Relaxed structures: amorphous La53Si30Ta17 oxide

A learned potential made each cell by melting and quenching, and DFT then relaxed it at 0 K.

A cell of the glass, with its volume free (La18O62Si10Ta6), relaxed in r2SCAN+rVV10:
96
Lattice="11.154 0 0 0 11.154 0 0 0 11.154" pbc="T T T"
Ta 5.795 5.941 0.038
La 0.876 6.057 0.339
La 7.881 0.841 0.431
O 9.101 8.713 0.444
O 2.605 9.485 0.365
O 9.392 5.862 0.519
Si 2.23 3.05 0.77
O 7.116 7.305 0.777
O 4.209 6.805 0.854
O 3.392 1.924 0.99
Si 8.763 7.268 1.112
O 6.457 4.724 1.343
O 0.791 0.252 1.463
O 0.771 2.919 1.534
O 2.782 4.371 1.581
O 0.268 7.862 1.584
O 9.63 1.731 1.91
Si 0.045 1.532 2.081
La 8.672 3.972 2.243
La 3.088 10.772 2.229
O 7.068 2.166 2.444
La 4.916 3.181 2.479
Si 3.892 7.057 2.452
O 7.348 10.595 2.487
O 8.771 7.125 2.71
O 4.226 8.627 2.876
O 4.927 0.753 3.061
O 2.453 6.694 3.205
O 5.012 6.246 3.294
La 6.741 8.335 3.266
O 10.697 5.029 3.394
Ta 6.72 0.707 3.726
O 0.531 1.608 3.656
La 1.758 4.355 3.838
La 10.799 7.939 3.803
O 10.586 10.328 3.931
O 3.238 2.699 4.201
O 2.07 10.643 4.444
Si 0.591 0.176 4.474
O 8.772 3.829 4.703
O 5.788 2.449 4.916
Si 10.074 4.753 4.92
O 8.568 8.492 4.871
O 8.11 1.053 5.016
O 6.289 10.255 5.013
La 3.905 7.364 5.323
O 9.648 6.249 5.397
O 6.215 7.305 5.439
O 3.849 4.861 5.632
O 0.155 4.127 5.766
Ta 4.204 3.024 5.857
O 0.259 0.536 6.02
La 9.284 10.456 6.044
Ta 8.065 7.152 6.199
O 0.204 8.711 6.16
La 7.726 2.743 6.632
Si 5.94 9.883 6.567
O 4.393 9.42 6.68
O 7.473 5.439 6.775
O 3.048 1.992 6.996
La 2.22 10.883 7.067
O 7.101 8.864 7.206
O 5.425 3.282 7.429
O 6.206 0.092 7.496
O 0.974 6.416 7.603
O 3.572 6.949 7.613
O 9.232 7.568 7.687
O 9.139 1.074 7.796
La 5.524 5.569 7.941
Ta 0.064 8.109 7.994
La 0.516 3.347 8.069
O 2.705 4.49 8.148
O 9.193 3.782 8.242
Si 2.394 6.06 8.335
O 10.163 9.925 8.384
O 1.597 9.156 8.586
O 0.54 1.001 8.712
Si 10.187 0.381 8.82
O 4.095 0.035 9.059
Si 5.735 0.136 9.1
La 3.965 2.578 9.341
La 7.883 8.338 9.565
O 5.613 7.279 9.681
O 6.172 1.517 9.826
O 7.506 5.713 9.76
O 10.869 7.615 9.832
La 3.737 8.706 9.776
Ta 9.046 4.565 9.932
O 10.941 4.701 9.895
O 2.417 6.589 9.863
O 6.382 10.088 9.975
O 5.016 4.604 10.111
O 9.707 0.28 10.373
O 1.974 3.229 10.363
O 8.548 3.192 11.047
La 0.243 9.607 11.137

A cell of the glass, with its volume free (La18O64Si11Ta6), relaxed in r2SCAN+rVV10:
99
Lattice="11.3667 0 0 0 11.3667 0 0 0 11.3667" pbc="T T T"
O 1.267 10.57 0.097
O 10.339 9.117 0.296
Ta 7.32 3.273 0.404
O 4.196 7.506 0.645
O 7.122 11.149 0.561
O 5.642 2.281 0.675
Ta 5.316 0.337 0.79
O 3.376 1.064 0.78
O 8.139 7.114 0.806
La 3.312 3.402 0.988
O 6.634 4.803 1.34
O 4.343 10.063 1.388
La 8.3 9.324 1.488
O 8.478 2.309 1.573
Si 3.775 8.558 1.792
O 11.135 0.815 1.953
O 11.086 6.073 2.029
O 2.199 8.77 2.117
La 2.049 11.195 2.296
O 11.139 3.395 2.42
La 8.454 5.761 2.64
O 5.804 0.612 2.824
Si 0.016 1.934 3.112
O 2.326 4.409 3.183
La 0.087 8.269 3.159
O 9.176 7.974 3.292
O 4.435 8.313 3.293
O 1.58 1.848 3.518
Ta 0.359 4.997 3.512
O 8.413 10.531 3.522
La 8.168 1.386 3.606
O 4.011 2.077 4.001
O 7.699 3.709 3.982
Si 5.013 0.84 4.205
O 0.72 10.371 4.328
O 10.426 1.743 4.404
O 10.01 5.064 4.401
O 0.948 6.579 4.418
O 4.234 10.774 4.529
Si 4.665 9.18 4.659
Ta 2.707 3.326 4.8
O 7.599 6.186 4.96
O 6.154 8.863 5.093
O 6.094 1.308 5.335
O 0.873 3.987 5.293
La 8.409 9.209 5.362
Ta 8.247 4.517 5.56
O 10.898 8.569 5.764
Si 0.413 9.949 5.843
O 3.843 4.323 5.851
O 3.804 8.469 5.888
O 2.182 1.974 6.197
O 8.393 2.319 6.188
La 5.595 6.549 6.336
Si 7.126 1.35 6.638
La 10.929 2.266 6.614
La 0.063 6.329 6.733
O 1.758 9.791 6.726
O 10.88 11.002 6.784
O 7.604 11.202 6.837
O 6.88 4.55 6.933
O 9.751 4.505 6.867
O 7.505 7.706 7.162
Si 2.789 8.635 7.191
O 2.113 7.186 7.448
Si 2.347 1.982 7.805
O 6.571 1.951 8.026
O 9.202 9.663 8.223
O 2.003 3.544 8.31
O 1.226 1.03 8.427
O 3.776 1.616 8.411
Si 10.463 10.68 8.389
La 4.868 3.79 8.525
O 4.932 6.206 8.507
O 10.287 7.255 8.619
O 3.452 9.09 8.591
Ta 8.445 7.895 8.72
La 8.455 3.833 8.814
O 9.866 0.61 9.111
O 10.843 3.272 9.105
O 0.225 9.897 9.268
La 7.379 11.29 9.395
O 8.177 6.173 9.527
Si 0.945 3.799 9.582
O 0.891 5.406 9.737
La 2.856 11.109 9.736
La 2.894 6.779 9.827
O 7.377 8.78 10.016
O 6.526 4.143 10.121
O 5.117 11.346 10.302
O 8.083 2.016 10.378
O 3.778 4.681 10.614
O 1.069 7.923 10.802
La 6.248 6.412 10.936
Si 0.363 9.368 10.85
O 1.294 3.026 10.971
La 10.37 6.37 10.962
La 10.344 1.995 11.323
O 9.121 4.265 11.317

A cell of the glass, with its volume free (La20O67Si11Ta6), relaxed in r2SCAN+rVV10:
104
Lattice="11.5749 0 0 0 11.5749 0 0 0 11.5749" pbc="T T T"
O 6.644 4.416 0.052
O 0.864 5.364 0.224
La 8.564 6.255 0.336
O 5.089 8.699 0.291
O 9.711 3.77 0.699
Si 0.495 8.939 1.129
O 1.837 9.851 1.089
O 10.789 9.961 1.114
O 0.039 2.05 1.23
O 7.238 1.965 1.635
Si 5.13 7.922 1.708
O 4.588 3.87 1.753
O 6.35 6.848 1.823
Si 10.441 2.989 1.925
O 3.205 0.847 1.994
O 3.636 7.375 2.039
La 2.547 5.188 2.066
O 8.503 10.971 2.241
O 0.53 7.893 2.335
La 1.092 0.313 2.535
La 6.962 4.163 2.541
Si 9.777 9.992 2.462
O 8.728 5.737 2.719
O 9.347 8.479 2.811
O 9.484 2.151 2.909
O 11.354 4.001 2.91
O 5.525 9.043 2.883
Ta 7.852 1.021 3.209
O 6.033 0.039 3.473
La 4.395 2.118 3.58
O 2.234 3.37 3.587
O 10.778 10.655 3.556
La 10.856 6.345 3.651
O 1.791 6.123 3.933
La 7.509 7.534 3.863
La 2.346 8.294 4.048
Si 5.602 10.185 4.062
O 6.921 2.436 4.208
Si 0.737 3.395 4.225
O 5.021 4.442 4.168
O 0.348 1.83 4.408
O 4.149 10.179 4.822
O 1.587 10.686 4.769
O 8.655 0.513 4.967
O 5.5 6.948 5.109
O 6.674 9.519 5.103
O 0.236 7.786 5.304
O 0.283 4.397 5.416
O 3.34 1.408 5.501
La 10.96 0.14 5.642
O 7.501 4.972 5.587
O 9.248 7.366 5.56
Ta 5.682 5.161 5.738
Ta 2.861 11.34 6.025
O 2.873 7.7 6.296
Si 10.562 8.023 6.295
O 6.206 0.518 6.578
La 7.639 2.354 6.69
O 10.388 9.569 6.747
O 5.311 3.484 6.796
La 8.067 10.356 6.834
La 1.502 5.97 6.852
La 4.901 8.468 6.875
O 1.408 0.109 7.352
O 3.902 10.67 7.447
O 9.532 0.826 7.551
O 2.893 4.205 7.614
O 5.701 6.067 7.583
O 10.838 7.074 7.605
La 8.525 6.005 7.822
Si 4.184 3.34 7.998
O 6.269 10.037 8.155
Ta 5.418 0.274 8.336
O 8.3 8.31 8.3
O 4.067 1.763 8.417
O 8.235 3.912 8.524
O 6.876 1.371 8.873
Si 1.244 11.477 8.986
Si 9.823 0.421 9.114
O 11.227 11.089 9.144
O 4.623 7.83 9.205
O 4.928 4.114 9.3
Ta 5.338 6.101 9.509
O 1.514 6.643 9.483
La 10.229 8.774 9.478
O 8.763 10.838 9.524
O 2.118 10.312 9.667
O 1.471 1.261 9.84
O 7.035 6.567 9.996
O 9.996 1.71 10.06
O 5.059 11.092 10.118
O 10.456 6.209 10.24
La 6.861 9.299 10.287
La 7.748 2.552 10.691
Si 0.436 6.434 10.668
La 2.984 8.439 10.746
La 0.362 3.095 10.755
O 5.32 2.101 11.148
O 4.225 5.833 11.071
O 8.766 8.36 11.215
La 3.454 0.707 11.251
O 2.828 3.222 11.347
O 0.467 8.031 11.31
Ta 4.654 3.811 11.441

A cell of the glass, with its volume free (La18O62Si10Ta6), relaxed in r2SCAN+rVV10:
96
Lattice="11.1576 0 0 0 11.1576 0 0 0 11.1576" pbc="T T T"
O 6.452 1.763 0.055
O 9.465 0.099 0.171
Ta 1.103 1.991 0.15
La 1.787 5.732 0.276
La 2.522 9.324 0.504
O 4.463 10.691 0.467
O 5.999 6.541 0.806
O 3.001 1.642 0.906
Si 7.022 5.282 0.981
O 0.147 9.543 1.295
O 8.638 2.585 1.353
O 10.966 5.653 1.38
O 6.12 3.999 1.522
Si 3.919 0.505 1.667
O 0.331 2.219 1.808
Ta 6.916 2.059 1.943
O 7.492 0.194 2.196
O 2.942 5.147 2.194
O 8.054 5.67 2.179
La 9.996 7.558 2.237
O 2.129 7.701 2.341
O 5.059 1.333 2.482
La 10.061 0.274 2.554
O 3.077 10.734 2.695
La 9.907 4.037 2.795
O 5.827 9.279 2.975
Si 2.955 6.477 3.068
O 4.532 6.899 3.322
O 8.528 9.291 3.283
Si 7.175 10.168 3.275
O 7.106 2.794 3.717
O 9.744 1.948 4.078
La 6.53 5.074 4.117
Si 5.296 8.143 4.061
O 0.533 11.136 4.223
O 0.478 4.468 4.295
O 10.716 8.139 4.343
La 1.596 9.202 4.428
O 2.219 6.458 4.566
O 6.928 10.92 4.682
O 8.956 5.663 4.838
O 6.563 7.474 4.789
La 4.586 0.367 4.859
O 3.29 2.384 5.018
O 4.2 8.899 4.99
La 0.778 2.069 5.093
Si 1.2 5.442 5.341
O 4.666 4.73 5.468
La 8.774 8.298 5.666
La 8.11 1.618 5.821
Si 3.569 3.66 5.941
O 2.117 4.384 6.24
O 7.341 3.997 6.325
O 3.012 10.646 6.347
O 10.02 3.325 6.465
O 0.287 6.086 6.528
O 5.766 1.562 6.571
Ta 8.932 4.911 6.616
O 9.07 10.491 6.57
O 1.668 8.617 6.983
Ta 3.946 8.991 7.141
O 7.756 6.48 7.22
O 4.015 7.13 7.266
O 5.644 9.679 7.283
O 1.138 1.817 7.363
O 4.005 3.316 7.498
La 5.54 5.552 7.709
Si 5.211 2.232 7.915
O 10.033 7.857 7.906
Ta 0.665 7.52 8.136
Si 8.92 10.691 8.175
La 0.525 3.831 8.324
La 1.637 11.024 8.256
O 8.216 1.004 8.363
O 9.469 4.878 8.532
O 6.184 3.221 8.778
O 10.435 10.625 8.834
O 3.542 9.581 8.937
O 4.518 1.229 8.988
O 8.049 9.591 9.002
O 1.216 5.998 9.107
La 8.352 7.033 9.447
O 5.932 7.553 9.572
La 5.79 10.377 9.561
O 0.843 8.657 9.752
La 8.406 2.692 10.034
O 4.593 5.314 10.02
O 10.829 2.518 10.16
O 2.069 3.482 10.51
O 1.158 0.16 10.702
O 7.726 4.974 10.727
Si 5.018 6.761 10.66
Ta 10.438 9.843 10.719
La 4.554 3.084 10.765
O 3.636 7.431 11.123
O 9.415 8.303 11.118

A cell of the glass, with its volume free (La20O67Si11Ta6), relaxed in r2SCAN+rVV10:
104
Lattice="11.62 0 0 0 11.62 0 0 0 11.62" pbc="T T T"
La 2.577 2.275 0.034
O 4.427 0.966 0.371
O 1.453 6.459 0.386
O 0.913 9.047 0.54
O 1.005 0.047 0.728
Si 1.024 4.96 0.94
O 8.593 8.688 1.049
La 9.965 3.458 1.445
O 7.492 3.827 1.418
O 6.498 10.693 1.376
La 6.269 1.704 1.46
O 2.406 4.273 1.452
La 7.458 6.614 1.636
Ta 8.499 10.381 1.57
O 3.668 9.761 1.691
O 10.318 10.925 1.838
O 11.512 5.218 2.063
Si 0.086 0.132 2.154
O 11.426 1.682 2.461
Ta 5.128 10.098 2.67
O 6.034 8.3 2.832
O 7.978 1.232 3.143
La 1.711 8.845 3.071
O 5.241 2.873 3.19
O 0.879 10.988 3.33
O 5.022 0.258 3.363
La 3.561 4.531 3.412
O 8.624 6.007 3.391
O 8.122 10.25 3.522
O 5.734 5.773 3.566
O 3.259 7.012 3.695
O 9.814 3.568 3.808
La 7.454 3.89 4.054
Ta 4.998 7.389 4.245
O 11.566 8.128 4.174
Si 8.166 0.121 4.318
La 10.689 5.778 4.321
O 4.464 9.384 4.411
O 1.154 4.424 4.729
Ta 4.832 1.616 4.814
O 3.213 2.58 4.88
O 9.662 0.066 4.96
La 11.007 2.012 4.967
O 7.006 0.122 5.451
La 9.961 9.328 5.471
O 6.091 2.637 5.701
O 3.687 5.034 5.745
O 8.223 4.861 6.101
O 5.516 7.389 6.086
O 4.31 0.377 6.157
Ta 2.126 3.865 6.231
O 10.014 7.15 6.284
O 9.025 2.39 6.351
O 1.161 2.265 6.559
La 5.696 10.017 6.579
O 10.724 4.344 6.893
O 7.905 9.079 6.856
Si 9.172 3.88 7.001
La 7.803 6.826 7.196
O 2.573 7.671 7.469
O 1.683 5.054 7.647
La 7.175 1.565 7.681
O 3.448 3.183 7.745
La 2.49 0.729 7.797
La 4.09 5.824 7.792
La 0.07 6.693 7.797
O 10.474 9.695 7.849
O 11.58 0.585 8.031
O 1.399 10.075 8.027
O 4.059 10.067 8.342
O 5.901 3.513 8.445
Si 11.561 10.692 8.503
O 6.625 11.008 8.524
O 8.659 3.791 8.552
Ta 2.737 8.854 8.885
Si 4.489 2.881 8.964
O 6.156 6.436 8.964
O 8.981 0.598 9.075
O 4.55 1.262 9.061
La 11.308 2.936 9.231
O 9.081 7.281 9.216
La 8.456 9.772 9.224
O 10.923 5.459 9.581
O 1.67 1.927 9.684
O 4.051 7.682 9.825
O 1.166 7.912 9.802
Si 5.647 7.379 10.233
O 11.506 10.531 10.172
O 6.399 8.805 10.319
O 4.22 3.635 10.373
La 6.948 4.319 10.43
Si 9.822 6.369 10.352
La 5.108 11.004 10.441
O 2.526 10.345 10.488
Si 8.657 1.124 10.561
O 7.178 1.835 10.638
O 9.816 2.121 11.075
O 8.841 5.539 11.329
O 10.666 7.417 11.311
Si 0.63 7.652 11.307
Si 1.108 10.45 11.265
O 0.423 3.853 11.523
O 5.847 6.381 11.49
O 8.49 11.366 11.473

A cell of the glass, with its volume free (La18O64Si11Ta6), relaxed in r2SCAN+rVV10:
99
Lattice="11.3203 0 0 0 11.3203 0 0 0 11.3203" pbc="T T T"
O 0.714 0.386 0.069
O 3.159 4.093 0.248
La 3.872 7.752 0.195
O 9.157 2.194 0.381
O 1.753 6.554 0.572
Si 5.486 10.495 0.664
La 9.452 4.719 0.848
O 2.349 9.604 0.801
O 7.099 10.61 0.871
O 4.886 0.611 1.156
O 5.635 6.606 1.242
O 9.204 9.13 1.194
O 7.032 4.164 1.281
Ta 1.478 4.757 1.288
O 4.979 9.406 1.748
La 6.928 1.879 1.819
La 10.744 1.114 1.913
O 1.229 2.875 2.009
Si 6.498 5.506 2.004
La 0.216 7.99 1.966
Si 8.12 10.026 2.002
O 11.251 5.428 2.174
O 7.98 6.322 2.331
O 8.66 0.128 2.597
O 3.322 7.721 2.626
La 3.158 10.707 2.717
O 9.387 2.963 2.885
O 2.607 5.172 2.955
O 0.71 10.348 3.097
O 7.526 9.281 3.298
O 5.879 5.3 3.474
O 3.94 1.547 3.709
Si 2.758 6.654 3.717
O 9.938 7.518 3.701
La 5.536 7.916 3.652
Si 8.628 6.639 3.812
O 6.44 2.588 4.116
O 1.288 7.22 4.068
La 2.044 3.19 4.289
Si 9.584 3.488 4.39
O 9.098 5.118 4.377
O 10.429 0.565 4.467
O 4.22 9.848 4.645
Si 0.486 11.064 4.551
O 1.724 0.765 4.814
O 3.85 6.682 4.938
O 11.074 3.581 5.017
O 7.503 6.948 4.954
O 6.288 0.127 5.058
Ta 5.091 1.786 5.08
La 8.543 10.661 5.139
La 6.81 4.587 5.487
O 8.663 2.931 5.606
La 11.247 6.163 5.594
O 1.884 4.936 5.696
Si 5.23 10.378 5.792
O 4.352 3.322 5.877
O 0.501 10.094 5.855
O 9.445 8.57 6.2
O 6.092 9.153 6.352
O 4.446 0.273 6.664
La 3.48 5.578 7.002
O 0.823 7.711 7.227
La 1.909 0.334 7.294
Ta 10.906 9.107 7.359
O 9.592 10.883 7.372
O 5.824 5.818 7.526
La 7.631 7.693 7.51
La 10.191 3.288 7.564
O 8.26 5.298 7.589
O 6.47 3.08 7.792
O 11.218 5.176 7.88
O 0.829 2.091 8.133
O 7.114 11.238 8.166
O 0.554 10.238 8.6
Si 8.644 11.25 8.643
Ta 6.837 4.571 8.715
O 9.953 8.105 8.752
O 9.066 1.494 9.093
La 5.189 0.77 9.193
O 3.78 2.856 9.375
O 3.017 5.474 9.356
O 2.698 0.144 9.527
La 0.663 6.577 9.592
O 2.406 8.479 9.725
O 8.393 3.868 9.854
O 7.626 7.765 9.94
O 8.954 10.318 9.925
Si 3.893 4.312 10.12
O 5.464 4.782 10.093
La 1.618 2.226 10.344
Si 8.322 2.281 10.321
Ta 1.522 10.027 10.434
O 5.097 10.072 10.496
O 6.82 1.804 10.609
Ta 9.216 8.471 10.581
O 11.301 8.946 10.899
O 0.363 4.269 11.052
O 9.992 6.781 11.197
